Relaxed point defects in Y4Ni2CdSn (I4/mcm)

Each is one defect in a periodic cell, named by the atoms that it adds and removes. Nearby atoms may have rearranged, and its site needn't be the most stable one. Unless it was free, the lattice is the bulk crystal's, which may come from another functional.

One interstitial H atom (Cd2HNi4Sn2Y8, net moment 1.3 μB), relaxed in r2SCAN with the lattice free:
17
Lattice="-7.3821 -0.0438 0.0148 7.3383 -7.3383 0 18.3314 -18.36 7.1144" pbc="T T T"
Ni -4.582 -0.914 0.06
H 2.776 -8.233 1.726
Y -1.374 -5.044 1.75
Y 8.6 -9.747 1.796
Y 4.962 -8.662 1.763
Y 2.347 -6.047 1.763
Sn 7.275 -14.706 3.567
Sn 3.641 -11.072 3.567
Y 19.658 -20.704 5.339
Y 15.943 -19.663 5.343
Y 13.361 -17.081 5.343
Y 9.639 -16.046 5.331
Ni 22.876 -24.824 7.075
Ni 19.147 -22.904 7.098
Cd 14.617 -22.063 7.106
Ni 17.458 -21.215 7.098
Cd 10.96 -18.406 7.106
